Relaxed structures: Pnma Ba3GeO(010) on Fd-3m Si(100)

1 cell of Ba3GeO(010) on 4 of Si(100), with [001] along [011]; the film is strained by +2.3% and +1.2% in the plane and −1.3% along its normal. The learned potential PET-MAD placed the film on the substrate, for up to three pairs of terminations. DFT then relaxed up to 6 Å on each side of the interface, with the rest of the substrate held and the rest of the film rigid, and the same atoms of each slab alone.

The interface (30 Ba, 10 Ge, 8 H, 10 O and 68 Si atoms), relaxed in r2SCAN+rVV10:
126
Lattice="7.6806 0 0 0 7.6806 0 0 0 64" pbc="T T F"
H 1.923 1.66 7.078
H 5.763 1.66 7.078
H 1.923 5.5 7.078
H 5.763 5.5 7.078
H 1.915 3.691 8.227
H 5.755 3.691 8.227
H 1.915 7.531 8.227
H 5.755 7.531 8.227
Si 1.92 2.223 8.451
Si 5.76 2.223 8.451
Si 1.92 6.063 8.451
Si 5.76 6.063 8.451
Si 3.839 1.895 9.742
Si 7.679 1.895 9.742
Si 3.839 5.736 9.742
Si 7.679 5.736 9.742
Si 0 3.818 11.099
Si 3.841 3.818 11.099
Si 0 7.658 11.099
Si 3.841 7.658 11.099
Si 1.92 0.002 12.455
Si 5.76 0.002 12.455
Si 1.92 3.842 12.455
Si 5.76 3.842 12.455
Si 1.92 1.92 13.809
Si 5.76 1.92 13.809
Si 1.92 5.76 13.809
Si 5.76 5.76 13.809
Si 0 1.92 15.167
Si 3.84 1.92 15.167
Si 0 5.76 15.167
Si 3.84 5.76 15.167
Si 0 0 16.525
Si 3.84 0 16.525
Si 0 3.84 16.525
Si 3.84 3.84 16.525
Si 1.92 0 17.883
Si 5.76 0 17.883
Si 1.92 3.84 17.883
Si 5.76 3.84 17.883
Si 1.92 1.92 19.241
Si 5.76 1.92 19.241
Si 1.92 5.76 19.241
Si 5.76 5.76 19.241
Si 0 1.92 20.598
Si 3.84 1.92 20.598
Si 0 5.76 20.598
Si 3.84 5.76 20.598
Si 0 0 21.956
Si 3.84 0 21.956
Si 0 3.84 21.956
Si 3.84 3.84 21.956
Si 1.92 0 23.314
Si 5.76 0 23.314
Si 1.92 3.84 23.314
Si 5.76 3.84 23.314
Si 1.92 1.92 24.672
Si 5.76 1.92 24.672
Si 1.92 5.76 24.672
Si 5.76 5.76 24.672
Si 0.003 1.917 25.94
Si 0.017 5.761 25.985
Si 3.838 1.92 26.111
Si 3.816 5.76 26.12
Si 0.03 0.029 27.266
Si 0.022 3.809 27.26
Si 3.806 0.009 27.537
Si 3.803 3.831 27.537
Si 5.905 3.896 28.704
Si 5.905 7.621 28.702
Si 1.75 0.044 28.84
Si 1.738 3.788 28.834
Si 6.383 1.917 29.949
Si 1.234 5.759 30.075
Si 6.471 5.76 30.104
Si 1.122 1.91 30.366
O 5.435 1.922 31.317
Ba 3.808 3.996 31.307
Ba 3.867 7.542 31.374
Ge 1.661 1.951 32.926
Ba 0.414 5.966 33.271
Ba 6.009 2.172 33.696
Ge 4.946 5.664 34.063
Ba 2.753 3.757 35.644
Ba 3.203 7.631 35.774
O 1.086 5.891 36.112
O 5.015 2.022 36.205
Ba 7.1 0.354 36.63
Ba 6.544 4.202 36.62
Ba 4.344 1.892 38.872
Ge 1.02 2.26 38.873
Ba 1.629 5.708 38.873
Ge 4.933 6.076 38.871
Ba 7.105 0.356 41.117
Ba 6.542 4.205 41.124
O 4.906 2.001 41.512
O 1.066 5.839 41.516
Ba 2.708 3.636 41.91
Ba 3.267 7.481 41.902
Ge 1.116 1.73 44.153
Ba 5.473 2.11 44.153
Ge 4.871 5.605 44.156
Ba 0.502 5.969 44.152
Ba 2.711 3.641 46.396
Ba 3.261 7.484 46.401
O 4.909 1.999 46.794
O 1.064 5.838 46.79
Ba 7.1 0.354 47.189
Ba 6.544 4.202 47.179
Ba 4.344 1.892 49.431
Ge 1.02 2.26 49.432
Ba 1.629 5.708 49.432
Ge 4.933 6.076 49.43
Ba 7.105 0.356 51.676
Ba 6.542 4.205 51.683
O 4.994 1.988 52.075
O 0.99 5.828 52.164
Ba 2.768 3.631 52.507
Ba 3.309 7.518 52.487
Ge 4.817 5.55 54.62
Ge 1.345 1.621 54.696
Ba 0.362 6.024 54.689
Ba 5.8 2.17 54.88
Ba 2.927 3.585 56.803
O 4.477 1.883 56.949
Ba 3.418 7.541 56.886

The strained slab of Pnma Ba3GeO(010) alone (30 Ba, 10 Ge and 10 O atoms), relaxed in r2SCAN+rVV10:
50
Lattice="7.6806 0 0 0 7.6806 0 0 0 40.32" pbc="T T F"
O 4.47 1.909 7.323
Ba 3.453 7.546 7.405
Ba 2.929 3.609 7.5
Ba 5.789 2.162 9.428
Ge 1.367 1.643 9.605
Ba 0.398 6.003 9.64
Ge 4.824 5.577 9.68
Ba 2.792 3.666 11.811
Ba 3.309 7.552 11.827
O 0.995 5.851 12.143
O 4.991 2.01 12.238
Ba 7.108 0.368 12.638
Ba 6.552 4.217 12.627
Ba 4.352 1.906 14.88
Ge 1.028 2.274 14.88
Ba 1.637 5.722 14.88
Ge 4.941 6.09 14.878
Ba 7.113 0.37 17.124
Ba 6.55 4.219 17.132
O 4.914 2.016 17.52
O 1.074 5.853 17.523
Ba 2.716 3.65 17.917
Ba 3.275 7.495 17.909
Ge 1.124 1.745 20.16
Ba 5.481 2.124 20.16
Ge 4.878 5.619 20.163
Ba 0.509 5.983 20.16
Ba 2.719 3.655 22.403
Ba 3.268 7.499 22.408
O 4.917 2.013 22.801
O 1.072 5.853 22.797
Ba 7.108 0.368 23.197
Ba 6.552 4.217 23.186
Ba 4.352 1.906 25.439
Ge 1.028 2.274 25.44
Ba 1.637 5.722 25.44
Ge 4.941 6.09 25.437
Ba 7.113 0.37 27.683
Ba 6.55 4.219 27.691
O 5.001 2.002 28.082
O 0.998 5.843 28.171
Ba 2.776 3.646 28.515
Ba 3.317 7.532 28.495
Ge 4.825 5.565 30.627
Ge 1.353 1.636 30.703
Ba 0.37 6.039 30.696
Ba 5.808 2.184 30.887
Ba 2.935 3.599 32.81
Ba 3.426 7.555 32.893
O 4.485 1.897 32.956
